Relaxed structures from a DFT study of Cu substituting for Al at the coincidence interface of Al3Sc(111) with O-terminated α-quartz SiO2(0001)

They can include metastable forms and reference structures, such as a clean host or a free molecule. Learned potentials proposed many of the starting structures, and made any amorphous part.

A periodic cell (Al59CuO48Sc20Si20), relaxed in r2SCAN with the first 24 atoms held:
148
Lattice="8.6688 5.0049 0 -8.6688 5.0049 0 -0.9895 0.6145 26.0755" pbc="T T T"
Si -1.861 3.516 21.544
Si -6.321 6.066 21.567
Si 2.376 6.011 21.687
Si -1.43 8.113 21.749
O 2.099 2.583 21.96
O -2.145 4.993 22.058
O 1.904 7.372 22.425
O -1.345 9.436 22.685
O -1.459 2.54 22.798
O 2.559 5.065 23.048
O -6.461 5.19 22.994
O -0.917 7.055 22.97
Al 2.22 3.282 23.623
Al -2.137 5.674 23.707
Al 2.312 8.431 23.849
Sc 6.624 5.895 24.072
Al -0.446 3.307 24.202
Sc 0.767 5.935 24.161
Al -0.732 8.459 24.285
Al -3.807 3.241 24.42
Al 3.835 5.717 24.376
Sc -4.898 5.806 24.434
Al -7.719 5.936 24.428
Al -3.647 8.241 24.405
Sc -1.06 3.582 0.397
Al 3.335 6.016 0.427
Sc 1.834 8.475 0.433
Al 0.36 1.054 0.509
Al 1.857 3.578 0.49
Al 0.382 6.029 0.494
Al -1.095 8.56 0.476
Al -3.944 3.539 0.637
Sc 4.695 3.49 0.645
Al -5.397 6.001 0.581
Al 6.199 6.012 0.568
Al -2.515 6.059 0.612
Al -1.038 1.858 2.86
Sc 1.845 1.86 2.879
Al -5.394 4.339 2.891
Al -2.473 4.328 2.899
Al 0.388 4.351 2.856
Al 3.266 4.36 2.887
Al 6.188 4.356 2.916
Al -3.931 6.83 2.926
Al 1.844 6.845 2.854
Sc 4.73 6.832 2.9
Sc -1.038 6.864 2.873
Al 0.402 9.366 2.857
Al 3.293 2.67 5.245
Al -6.816 5.183 5.222
Al -1.027 5.167 5.25
Sc 1.854 5.175 5.232
Sc 7.641 5.184 5.241
Al -2.47 7.664 5.241
Al 0.415 7.678 5.212
Al 3.311 7.664 5.237
Al -2.46 2.677 5.253
Al 0.404 2.681 5.252
Sc -3.916 5.16 5.263
Al 4.748 5.181 5.256
Sc 1.863 8.504 7.524
Al 0.403 0.993 7.616
Al -3.898 3.474 7.621
Al 1.866 3.482 7.625
Sc 4.761 3.477 7.567
Al -5.362 5.986 7.593
Al -2.482 5.974 7.633
Al 0.438 5.991 7.617
Al 3.322 5.993 7.595
Al 6.206 5.991 7.628
Al -1.036 8.486 7.559
Sc -1.013 3.508 7.662
Al 0.343 9.286 9.838
Al 3.389 4.242 9.903
Al -5.356 4.288 9.865
Sc -1.011 6.797 9.942
Al 1.859 6.95 9.924
Sc 1.894 1.745 10.006
Al -1.01 1.773 10.034
Al 6.242 4.334 9.985
Al -3.891 6.759 9.957
Sc 4.745 6.819 10
Al 0.541 4.351 10.102
Al -2.376 4.241 10.286
Cu 2.457 5.495 11.668
Al -7.551 5.166 12.16
Al -2.488 7.544 12.188
Al 4.882 4.903 12.349
Sc -4.344 4.803 12.466
Al 2.122 3.19 12.563
Al 0.283 6.939 12.571
Sc -1.239 2.249 12.896
O 0.493 3.421 13.349
O 0.961 8.531 13.345
O -3.429 6.466 13.357
O -0.18 0.635 13.486
O 5.597 6.228 13.496
O -4.669 3.278 13.617
O 3.133 3.039 14.001
O -0.214 5.937 13.95
Si 0.1 4.492 14.519
Si 4.5 7.025 14.457
Si -4.378 7.103 14.535
Si 0.209 9.418 14.508
O -1.208 3.568 15.026
O 3.408 5.928 14.97
O -1.014 8.609 15.134
O -5.044 5.752 15.153
O -3.469 7.824 15.646
O 1.163 4.631 15.725
O -7.54 5.04 15.674
O -3.429 2.536 15.816
Si 2.497 5.416 16.21
Si -6.12 5.483 16.323
Si -2.093 8.305 16.302
Si -2.088 3.209 16.375
O 2.105 6.753 17.044
O -2.3 4.609 17.127
O 6.303 4.685 17.073
O -5.573 4.241 17.173
O 3.239 4.362 17.197
O -6.244 6.802 17.247
O -1.535 7.158 17.289
O -1.389 2.125 17.368
Si 2.738 7.906 17.978
Si 2.823 3.102 18.131
Si 7.009 5.701 18.108
Si -1.717 5.768 18.094
O 4.108 7.391 18.646
O -0.253 10.05 18.551
O -0.274 5.348 18.662
O 1.537 3.486 19.017
O -4.594 7.792 19.109
O 1.673 8.274 19.122
O -2.782 5.919 19.287
O 6.042 5.836 19.406
Si 0.558 9.269 19.71
Si 0.454 4.408 19.762
Si 4.842 6.785 19.94
Si -3.779 6.844 20.146
O -0.647 3.469 20.462
O -0.427 8.274 20.515
O -7.424 5.412 20.598
O -3.201 2.935 20.845
O 1.161 5.394 20.84
O 3.742 5.991 20.835
O -4.83 5.895 20.942
O -2.895 7.756 21.167

A periodic cell (Al59CuO48Sc20Si20), relaxed in r2SCAN with the first 24 atoms held:
148
Lattice="8.6688 5.0049 0 -8.6688 5.0049 0 -0.9895 0.6145 26.0755" pbc="T T T"
Si -1.861 3.516 21.544
Si -6.321 6.066 21.567
Si 2.376 6.011 21.687
Si -1.43 8.113 21.749
O 2.099 2.583 21.96
O -2.145 4.993 22.058
O 1.904 7.372 22.425
O -1.345 9.436 22.685
O -1.459 2.54 22.798
O 2.559 5.065 23.048
O -6.461 5.19 22.994
O -0.917 7.055 22.97
Al 2.22 3.282 23.623
Al -2.137 5.674 23.707
Al 2.312 8.431 23.849
Sc 6.624 5.895 24.072
Al -0.446 3.307 24.202
Sc 0.767 5.935 24.161
Al -0.732 8.459 24.285
Al -3.807 3.241 24.42
Al 3.835 5.717 24.376
Sc -4.898 5.806 24.434
Al -7.719 5.936 24.428
Al -3.647 8.241 24.405
Sc -1.081 3.614 0.391
Al 3.318 6.046 0.426
Sc 1.812 8.503 0.448
Al 0.341 1.081 0.511
Al 1.833 3.611 0.503
Al 0.359 6.059 0.5
Al -1.116 8.587 0.48
Al -3.967 3.56 0.641
Al -5.418 6.03 0.583
Al 6.176 6.038 0.577
Al -2.542 6.087 0.623
Sc 4.672 3.521 0.654
Al -1.076 1.906 2.865
Sc 1.807 1.902 2.884
Al -5.438 4.383 2.906
Al -2.518 4.378 2.903
Al 0.348 4.399 2.865
Al 3.224 4.407 2.904
Al 6.138 4.401 2.94
Al -3.975 6.884 2.943
Sc -1.082 6.919 2.885
Al 1.8 6.894 2.877
Sc 4.683 6.878 2.913
Al 0.36 9.413 2.875
Al 0.355 2.744 5.242
Al -6.877 5.237 5.248
Al 0.362 7.747 5.235
Al -2.532 2.74 5.256
Al 3.241 2.741 5.266
Sc -3.981 5.224 5.269
Al -1.093 5.247 5.252
Sc 1.796 5.249 5.269
Al 4.686 5.236 5.29
Sc 7.576 5.25 5.258
Al -2.54 7.734 5.281
Al 3.249 7.732 5.278
Al 0.306 1.056 7.627
Sc -1.085 3.584 7.577
Al 1.777 3.6 7.632
Al -5.449 6.061 7.588
Al 0.335 6.07 7.625
Al 6.108 6.09 7.646
Al -1.102 8.569 7.583
Sc 1.784 8.556 7.612
Al -3.972 3.567 7.671
Sc 4.657 3.563 7.674
Al -2.582 6.019 7.655
Al 3.236 6.073 7.672
Sc 1.777 1.945 9.892
Al -5.43 4.389 9.912
Cu -2.603 4.363 9.904
Al 6.261 4.475 9.911
Sc -1.115 6.913 9.918
Al -1.171 2.03 10.03
Al -3.973 6.756 9.977
Al 0.34 9.419 9.985
Al 0.243 4.429 10.082
Sc 4.625 6.908 10.051
Al 3.195 4.419 10.225
Al 1.726 6.837 10.151
Al -6.992 5.41 12.091
Al -2.565 7.623 12.141
Al 5.175 4.994 12.243
Sc -4.093 4.86 12.35
Al 2.489 7.981 12.419
Al 2.266 2.996 12.466
Al -0.078 6.751 12.534
Sc -0.859 1.933 12.862
O 0.676 3.342 13.298
O -8.448 5.304 13.395
O -3.367 6.497 13.367
O -4.669 3.037 13.463
O 5.853 6.198 13.547
O 1.09 7.848 13.686
O -0.482 5.621 13.812
O 3.219 3.069 13.952
Si 4.685 6.93 14.442
Si 0.161 4.344 14.477
Si -4.325 7.118 14.537
Si 0.442 9.129 14.508
O 3.606 5.83 14.944
O -0.969 3.297 15.096
O -0.945 8.606 15.124
O -4.949 5.764 15.194
O 1.243 4.75 15.592
O -3.421 7.86 15.637
O -3.367 2.654 15.742
O -7.349 4.793 15.689
Si 2.591 5.434 16.158
Si -2.036 8.326 16.284
Si -1.986 3.183 16.381
Si -6.02 5.447 16.354
O 2.241 6.827 16.917
O -2.163 4.646 17.011
O 6.334 4.708 17.049
O 3.221 4.359 17.191
O -6.282 6.804 17.199
O -5.411 4.304 17.303
O -1.495 7.195 17.302
O -1.436 2.129 17.476
Si 2.813 7.914 17.971
Si 2.811 3.084 18.111
Si -1.678 5.782 18.063
Si 7.014 5.668 18.151
O 4.141 7.313 18.646
O -0.239 10.019 18.555
O -0.247 5.361 18.662
O 1.532 3.468 19.008
O -4.598 7.754 19.07
O 1.681 8.23 19.071
O -2.79 5.883 19.226
O 6.051 5.755 19.455
Si 0.587 9.232 19.703
Si 0.462 4.403 19.76
Si 4.864 6.739 19.961
Si -3.769 6.816 20.112
O -0.645 3.474 20.461
O -0.392 8.257 20.534
O -7.387 5.383 20.575
O -3.186 2.92 20.831
O 1.174 5.389 20.831
O -4.824 5.898 20.938
O 3.752 5.974 20.857
O -2.87 7.737 21.114

A slab (Al59CuO48Sc20Si20, net moment 1.6 μB), relaxed in r2SCAN with the first 24 atoms held:
148
Lattice="8.6688 5.0049 0 -8.6688 5.0049 0 0 0 38.53" pbc="T T F"
Si -1.861 3.516 15.063
Si -6.321 6.066 15.087
Si 2.376 6.011 15.206
Si -1.43 8.113 15.268
O 2.099 2.583 15.479
O -2.145 4.993 15.578
O 1.904 7.372 15.944
O 7.324 4.431 16.205
O -1.459 2.54 16.318
O -6.461 5.19 16.513
O -0.917 7.055 16.489
O 2.559 5.065 16.567
Al 2.22 3.282 17.142
Al -2.137 5.674 17.226
Al 2.312 8.431 17.369
Sc 6.624 5.895 17.591
Al -0.446 3.307 17.721
Sc 0.767 5.935 17.681
Al -0.732 8.459 17.805
Al 0.95 0.931 17.948
Al -3.807 3.241 17.94
Al 5.022 3.236 17.925
Al 3.835 5.717 17.895
Sc -4.898 5.806 17.953
O -3.628 6.89 6.495
O 5.614 6.521 6.592
O 0.32 4.588 6.685
O 1.132 9.072 6.746
O 3.017 3.187 7.559
O 6.412 5.556 7.609
O 1.835 8.015 7.745
Si -4.37 7.159 7.883
O 1.749 2.622 8.002
Si 0.68 3.917 8.086
Si 5.18 6.472 8.149
Si 0.675 9.011 8.296
O 3.819 5.802 8.624
O -4.994 5.879 8.665
O -0.74 8.433 8.747
O -0.55 3.216 8.882
O -3.35 7.868 8.941
O 1.305 5.029 9.095
O -3.138 2.672 9.158
O -7.522 5.138 9.349
Si 2.667 5.578 9.721
Si -2.022 8.303 9.709
Si -6.055 5.65 9.839
Si -1.784 3.174 9.89
O 2.304 6.989 10.437
O -2.105 4.619 10.539
O 6.356 4.72 10.455
O 2.458 1.958 10.776
O -5.456 4.48 10.8
O 3.225 4.531 10.846
O -1.648 7.22 10.861
O -1.448 2.135 11.102
Si 2.853 8.083 11.473
Si 6.972 5.641 11.627
Si -1.724 5.785 11.573
Si 2.834 3.216 11.693
O 8.357 4.976 12.12
O 4.175 7.496 12.188
O -0.291 5.449 12.254
O 1.54 3.552 12.599
O 1.725 8.307 12.619
O 4.067 2.843 12.694
O -2.841 5.862 12.758
O 5.951 5.703 12.911
Si 0.579 9.247 13.227
Si 0.431 4.46 13.298
Si 4.848 6.76 13.435
Si -3.779 6.828 13.635
O -0.648 3.489 14
O -7.425 5.407 14.133
O -0.359 8.246 14.097
O 3.714 5.997 14.337
O -3.177 2.853 14.414
O 1.113 5.4 14.445
O -4.817 5.903 14.5
O -2.872 7.713 14.687
Sc -2.069 4.224 19.994
Al 2.33 6.654 20.022
Sc 0.825 9.113 20.046
Al -0.651 1.693 20.106
Al 0.844 4.216 20.103
Al 6.563 4.191 20.079
Al -0.625 6.666 20.103
Al 2.266 1.636 20.18
Al -4.955 4.17 20.239
Al -3.532 6.697 20.223
Al 5.188 6.651 20.174
Sc 3.682 4.128 20.252
Al -2.068 2.508 22.465
Sc 0.822 2.508 22.487
Al 3.712 2.48 22.54
Al -6.419 4.989 22.503
Al -3.507 4.983 22.504
Al -0.633 5.007 22.46
Al 2.24 5.01 22.502
Al 5.155 5.009 22.532
Al 8.045 5.012 22.475
Sc -2.064 7.524 22.487
Al 0.814 7.502 22.473
Sc 3.695 7.482 22.51
Al 0.813 0.839 24.848
Al -0.623 8.347 24.847
Al -3.52 3.338 24.852
Al -0.627 3.34 24.851
Al 2.252 3.338 24.873
Al 5.154 3.335 24.867
Sc -4.968 5.833 24.87
Al -2.071 5.848 24.854
Sc 0.815 5.847 24.854
Al 3.702 5.841 24.875
Sc 6.596 5.843 24.854
Al 2.255 8.339 24.863
Al -0.631 1.678 27.223
Al 2.256 1.671 27.234
Al -4.969 4.178 27.23
Sc -2.08 4.174 27.18
Sc 3.699 4.173 27.226
Al 6.599 4.176 27.217
Al -3.521 6.673 27.22
Al -0.631 6.67 27.242
Al 5.144 6.679 27.221
Sc 0.812 9.181 27.211
Al 0.802 4.185 27.252
Al 2.243 6.67 27.258
Sc 0.814 2.475 29.609
Al 3.709 2.493 29.576
Al -2.047 2.559 29.569
Al -6.429 4.953 29.618
Al -3.468 5.003 29.577
Al 5.107 5.033 29.6
Al 8.056 5.017 29.591
Sc -2.11 7.545 29.587
Sc 3.724 7.52 29.598
Al -0.62 5.023 29.659
Al 2.178 4.992 29.72
Al 0.774 7.461 29.703
Cu 2.555 3.246 31.669
Al 3.579 5.713 31.879
Sc -4.878 5.787 31.885
Sc 6.576 5.943 31.867
Al 2.131 8.291 31.926
Al -0.598 8.519 31.915
Al 0.907 0.768 32.011
Al 5.058 3.456 32.017

A slab (Al59CuO48Sc20Si20, net moment 1.6 μB), relaxed in r2SCAN with the first 24 atoms held:
148
Lattice="8.6688 5.0049 0 -8.6688 5.0049 0 0 0 38.53" pbc="T T F"
Si -1.861 3.516 15.063
Si -6.321 6.066 15.087
Si 2.376 6.011 15.206
Si -1.43 8.113 15.268
O 2.099 2.583 15.479
O -2.145 4.993 15.578
O 1.904 7.372 15.944
O 7.324 4.431 16.205
O -1.459 2.54 16.318
O -6.461 5.19 16.513
O -0.917 7.055 16.489
O 2.559 5.065 16.567
Al 2.22 3.282 17.142
Al -2.137 5.674 17.226
Al 2.312 8.431 17.369
Sc 6.624 5.895 17.591
Al -0.446 3.307 17.721
Sc 0.767 5.935 17.681
Al -0.732 8.459 17.805
Al 0.95 0.931 17.948
Al -3.807 3.241 17.94
Al 5.022 3.236 17.925
Al 3.835 5.717 17.895
Sc -4.898 5.806 17.953
O -3.626 6.889 6.498
O 5.612 6.521 6.592
O 0.321 4.588 6.687
O 1.129 9.075 6.746
O 3.015 3.186 7.558
O 6.409 5.556 7.609
O 1.832 8.016 7.743
Si -4.371 7.158 7.885
O 1.748 2.62 8.004
Si 0.679 3.916 8.088
Si 5.178 6.472 8.149
Si 0.673 9.012 8.296
O 3.817 5.801 8.625
O -4.995 5.878 8.666
O -0.741 8.431 8.749
O -0.551 3.216 8.883
O -3.351 7.868 8.943
O 1.304 5.028 9.098
O -3.139 2.672 9.158
O -7.523 5.137 9.351
Si 2.666 5.577 9.722
Si -2.023 8.302 9.71
Si -6.056 5.649 9.84
Si -1.786 3.174 9.891
O 2.304 6.989 10.437
O -2.107 4.619 10.54
O 6.356 4.72 10.456
O 2.457 1.958 10.776
O -5.456 4.48 10.802
O 3.226 4.531 10.848
O -1.649 7.219 10.863
O -1.449 2.135 11.103
Si 2.853 8.083 11.474
Si 6.972 5.641 11.628
Si -1.724 5.784 11.573
Si 2.835 3.216 11.694
O 8.357 4.976 12.121
O 4.176 7.495 12.188
O -0.291 5.447 12.252
O 1.541 3.551 12.6
O 1.724 8.306 12.62
O 4.068 2.841 12.693
O -2.84 5.86 12.76
O 5.951 5.702 12.912
Si 0.579 9.247 13.227
Si 0.431 4.46 13.298
Si 4.848 6.76 13.435
Si -3.778 6.827 13.635
O -0.648 3.489 14.001
O -7.425 5.407 14.133
O -0.359 8.246 14.097
O 3.715 5.997 14.337
O -3.177 2.853 14.414
O 1.113 5.4 14.445
O -4.817 5.903 14.5
O -2.872 7.712 14.687
Sc -2.069 4.223 19.994
Al 2.331 6.655 20.022
Sc 0.825 9.114 20.046
Al -0.651 1.692 20.105
Al 0.844 4.216 20.102
Al 6.564 4.191 20.079
Al -0.626 6.667 20.103
Al 2.266 1.637 20.179
Al -4.955 4.17 20.239
Al -3.532 6.698 20.223
Al 5.188 6.651 20.173
Sc 3.682 4.129 20.253
Al -2.069 2.508 22.465
Sc 0.82 2.508 22.484
Al 3.711 2.48 22.539
Al -6.421 4.99 22.502
Al -3.508 4.984 22.504
Al -0.635 5.007 22.46
Al 2.238 5.011 22.502
Al 5.155 5.01 22.532
Al 8.045 5.012 22.474
Sc -2.064 7.523 22.489
Al 0.812 7.503 22.475
Sc 3.694 7.483 22.508
Al 0.811 0.84 24.847
Al -0.627 8.348 24.849
Al -3.522 3.339 24.852
Al -0.63 3.341 24.851
Al 2.251 3.339 24.869
Al 5.154 3.337 24.869
Sc -4.971 5.836 24.87
Al -2.075 5.85 24.855
Sc 0.812 5.847 24.855
Al 3.701 5.842 24.874
Sc 6.595 5.843 24.856
Al 2.252 8.34 24.861
Al -0.638 1.678 27.227
Al 2.252 1.677 27.231
Al -4.97 4.179 27.226
Sc -2.083 4.174 27.184
Al 0.798 4.187 27.249
Sc 3.691 4.176 27.224
Al 6.594 4.176 27.22
Al -3.524 6.678 27.22
Al -0.638 6.674 27.242
Al 2.241 6.673 27.249
Al 5.144 6.678 27.226
Sc 0.812 9.185 27.214
Sc 0.812 2.481 29.59
Al 3.713 2.503 29.591
Al -2.055 2.551 29.585
Al -6.419 4.964 29.618
Al -3.477 5.002 29.566
Al 5.101 5.036 29.609
Al 8.051 5.011 29.596
Sc -2.119 7.542 29.597
Sc 3.714 7.528 29.584
Al -0.631 5.03 29.661
Al 2.166 5.021 29.717
Al 0.762 7.475 29.709
Cu 5.032 3.559 31.709
Al 2.517 3.292 31.891
Sc -4.85 5.789 31.876
Al 3.629 5.771 31.907
Sc 6.584 5.896 31.891
Al 2.138 8.29 31.922
Al -0.65 8.451 31.92
Al 0.895 0.705 31.995

A slab (Al59CuO48Sc20Si20, net moment 1.6 μB), relaxed in r2SCAN with the first 24 atoms held:
148
Lattice="8.6688 5.0049 0 -8.6688 5.0049 0 0 0 38.53" pbc="T T F"
Si -1.861 3.516 15.063
Si -6.321 6.066 15.087
Si 2.376 6.011 15.206
Si -1.43 8.113 15.268
O 2.099 2.583 15.479
O -2.145 4.993 15.578
O 1.904 7.372 15.944
O 7.324 4.431 16.205
O -1.459 2.54 16.318
O -6.461 5.19 16.513
O -0.917 7.055 16.489
O 2.559 5.065 16.567
Al 2.22 3.282 17.142
Al -2.137 5.674 17.226
Al 2.312 8.431 17.369
Sc 6.624 5.895 17.591
Al -0.446 3.307 17.721
Sc 0.767 5.935 17.681
Al -0.732 8.459 17.805
Al 0.95 0.931 17.948
Al -3.807 3.241 17.94
Al 5.022 3.236 17.925
Al 3.835 5.717 17.895
Sc -4.898 5.806 17.953
O -3.625 6.889 6.498
O 5.613 6.523 6.592
O 0.32 4.587 6.686
O 1.131 9.072 6.747
O 3.015 3.186 7.557
O 6.411 5.557 7.609
O 1.834 8.015 7.746
Si -4.37 7.159 7.884
O 1.748 2.62 8.004
Si 0.679 3.916 8.087
Si 5.179 6.472 8.149
Si 0.674 9.011 8.297
O 3.818 5.802 8.624
O -4.994 5.879 8.666
O -0.74 8.432 8.749
O -0.551 3.216 8.883
O -3.352 7.87 8.943
O 1.304 5.028 9.096
O -3.139 2.671 9.158
O -7.523 5.138 9.35
Si 2.667 5.577 9.722
Si -2.023 8.303 9.71
Si -6.056 5.649 9.84
Si -1.786 3.174 9.891
O 2.304 6.988 10.438
O -2.106 4.619 10.54
O 6.356 4.72 10.456
O 2.457 1.957 10.777
O -5.456 4.48 10.801
O 3.226 4.53 10.846
O -1.649 7.22 10.862
O -1.448 2.135 11.103
Si 2.853 8.083 11.474
Si 6.972 5.641 11.628
Si -1.724 5.785 11.573
Si 2.834 3.216 11.694
O 8.357 4.976 12.12
O 4.176 7.496 12.188
O -0.291 5.449 12.254
O 1.541 3.553 12.599
O 1.725 8.306 12.62
O 4.067 2.843 12.694
O -2.841 5.861 12.759
O 5.952 5.702 12.912
Si 0.579 9.246 13.227
Si 0.431 4.461 13.298
Si 4.848 6.76 13.435
Si -3.779 6.828 13.635
O -0.648 3.489 14
O -7.425 5.407 14.133
O -0.359 8.246 14.097
O 3.714 5.997 14.337
O -3.177 2.853 14.414
O 1.112 5.4 14.446
O -4.817 5.903 14.5
O -2.872 7.713 14.687
Sc -2.068 4.224 19.994
Al 2.331 6.654 20.022
Sc 0.825 9.114 20.046
Al -0.651 1.692 20.105
Al 0.845 4.215 20.102
Al 6.564 4.191 20.079
Al -0.624 6.666 20.103
Al 2.266 1.637 20.179
Al -4.955 4.169 20.238
Al -3.532 6.697 20.224
Al 5.188 6.651 20.173
Sc 3.683 4.128 20.253
Al -2.068 2.507 22.463
Sc 0.821 2.508 22.484
Al 3.712 2.478 22.54
Al -6.418 4.989 22.503
Al -3.508 4.982 22.503
Al -0.632 5.007 22.458
Al 2.24 5.01 22.502
Al 5.156 5.008 22.531
Al 8.047 5.011 22.473
Sc -2.063 7.524 22.487
Al 0.814 7.501 22.474
Sc 3.695 7.481 22.511
Al 0.813 0.837 24.845
Al -0.627 3.338 24.847
Al -2.071 5.846 24.85
Al -0.623 8.346 24.849
Al -3.525 3.334 24.853
Al 2.252 3.338 24.873
Al 5.154 3.335 24.867
Sc -4.969 5.832 24.871
Sc 0.816 5.845 24.853
Al 3.702 5.84 24.879
Sc 6.597 5.841 24.85
Al 2.257 8.335 24.865
Al -0.633 1.679 27.218
Al 2.254 1.668 27.229
Al -4.97 4.172 27.23
Sc -2.08 4.173 27.173
Sc 3.693 4.168 27.236
Al 6.594 4.177 27.217
Al -3.518 6.669 27.211
Al -0.63 6.668 27.235
Al 5.143 6.674 27.222
Sc 0.808 9.18 27.218
Al 0.803 4.188 27.255
Al 2.25 6.672 27.257
Sc 0.824 2.477 29.597
Al 3.722 2.473 29.571
Al -2.045 2.551 29.552
Al -6.44 4.935 29.63
Al -3.467 4.992 29.56
Al 5.101 5.023 29.614
Al 8.034 5.025 29.588
Sc -2.108 7.527 29.574
Sc 3.727 7.52 29.615
Al -0.624 5.018 29.651
Al 2.179 5.029 29.747
Al 0.771 7.463 29.718
Cu 3.699 5.628 31.662
Al 2.464 3.291 31.9
Sc -4.86 5.755 31.868
Sc 6.56 5.993 31.874
Al 2.193 8.234 31.931
Al -0.612 8.51 31.917
Al 0.903 0.708 32.006
Al 5.106 3.497 31.983

A slab (Al59CuO48Sc20Si20, net moment 1.6 μB), relaxed in r2SCAN with the first 24 atoms held:
148
Lattice="8.6688 5.0049 0 -8.6688 5.0049 0 0 0 38.53" pbc="T T F"
Si -1.861 3.516 15.063
Si -6.321 6.066 15.087
Si 2.376 6.011 15.206
Si -1.43 8.113 15.268
O 2.099 2.583 15.479
O -2.145 4.993 15.578
O 1.904 7.372 15.944
O 7.324 4.431 16.205
O -1.459 2.54 16.318
O -6.461 5.19 16.513
O -0.917 7.055 16.489
O 2.559 5.065 16.567
Al 2.22 3.282 17.142
Al -2.137 5.674 17.226
Al 2.312 8.431 17.369
Sc 6.624 5.895 17.591
Al -0.446 3.307 17.721
Sc 0.767 5.935 17.681
Al -0.732 8.459 17.805
Al 0.95 0.931 17.948
Al -3.807 3.241 17.94
Al 5.022 3.236 17.925
Al 3.835 5.717 17.895
Sc -4.898 5.806 17.953
O -3.625 6.889 6.496
O 5.614 6.521 6.591
O 0.318 4.59 6.688
O 1.132 9.074 6.746
O 3.016 3.186 7.556
O 6.41 5.556 7.609
O 1.836 8.017 7.744
Si -4.37 7.159 7.883
O 1.749 2.621 8.003
Si 0.68 3.917 8.087
Si 5.179 6.473 8.148
Si 0.676 9.012 8.296
O 3.818 5.803 8.624
O -4.994 5.88 8.666
O -0.738 8.431 8.748
O -0.549 3.215 8.884
O -3.349 7.87 8.94
O 1.306 5.028 9.097
O -3.138 2.673 9.156
O -7.522 5.139 9.35
Si 2.667 5.578 9.722
Si -2.021 8.302 9.709
Si -6.055 5.651 9.84
Si -1.785 3.175 9.89
O 2.304 6.99 10.437
O -2.106 4.62 10.539
O 6.357 4.72 10.454
O 2.458 1.959 10.776
O -5.456 4.481 10.801
O 3.227 4.533 10.848
O -1.648 7.219 10.862
O -1.45 2.136 11.102
Si 2.853 8.084 11.473
Si 6.971 5.641 11.627
Si -1.724 5.785 11.573
Si 2.835 3.217 11.694
O 8.356 4.976 12.121
O 4.175 7.497 12.188
O -0.291 5.449 12.253
O 1.541 3.553 12.599
O 1.724 8.307 12.619
O 4.067 2.843 12.694
O -2.841 5.861 12.759
O 5.95 5.702 12.911
Si 0.579 9.247 13.227
Si 0.431 4.461 13.298
Si 4.847 6.76 13.435
Si -3.779 6.828 13.635
O -0.648 3.489 14
O -7.425 5.407 14.133
O -0.359 8.246 14.097
O 3.714 5.997 14.336
O -3.177 2.853 14.414
O 1.112 5.4 14.446
O -4.818 5.903 14.5
O -2.872 7.712 14.687
Sc -2.069 4.221 19.998
Al 2.33 6.653 20.022
Sc 0.827 9.113 20.044
Al -0.651 1.692 20.107
Al 0.845 4.215 20.102
Al 6.565 4.19 20.079
Al -0.624 6.665 20.102
Al 2.265 1.638 20.179
Al -4.955 4.169 20.238
Al 5.189 6.65 20.174
Al -3.531 6.697 20.224
Sc 3.683 4.127 20.251
Al -2.067 2.506 22.468
Sc 0.82 2.509 22.489
Al 3.712 2.477 22.538
Al -6.417 4.991 22.501
Al -3.506 4.981 22.509
Al -0.633 5.003 22.459
Al 2.24 5.01 22.496
Al 5.16 5.01 22.527
Al 8.047 5.011 22.471
Sc -2.062 7.519 22.488
Al 0.815 7.5 22.468
Sc 3.697 7.483 22.512
Al 0.813 0.843 24.848
Sc 0.817 5.84 24.842
Al -0.619 8.343 24.839
Al -3.521 3.334 24.873
Al -0.634 3.339 24.863
Al 2.248 3.336 24.87
Al 5.161 3.33 24.86
Sc -4.97 5.834 24.874
Al -2.071 5.83 24.858
Al 3.707 5.842 24.867
Sc 6.601 5.84 24.852
Al 2.261 8.338 24.856
Al -0.636 1.678 27.25
Al 2.249 1.673 27.241
Al -4.966 4.175 27.246
Sc -2.079 4.177 27.233
Sc 3.713 4.166 27.195
Al 6.599 4.176 27.213
Al -3.53 6.657 27.216
Al -0.614 6.659 27.225
Al 2.269 6.682 27.216
Al 5.155 6.678 27.237
Sc 0.814 9.183 27.188
Al 0.804 4.177 27.263
Al 2.247 5.024 29.517
Sc -2.108 7.481 29.528
Al 0.801 7.529 29.542
Al -2.077 2.508 29.62
Al 3.697 2.519 29.578
Al -6.452 4.953 29.613
Al -3.528 4.982 29.633
Al 5.117 4.981 29.612
Al 8.045 4.973 29.587
Sc 0.813 2.475 29.676
Al -0.623 5.016 29.723
Sc 3.712 7.494 29.652
Cu 1.127 6.035 31.432
Al 5.143 3.368 31.891
Al 2.416 3.707 31.924
Sc 6.578 5.813 31.878
Sc -5.083 5.892 31.898
Al -0.567 8.233 31.89
Al 0.758 0.601 31.99
Al 2.165 8.298 32.001
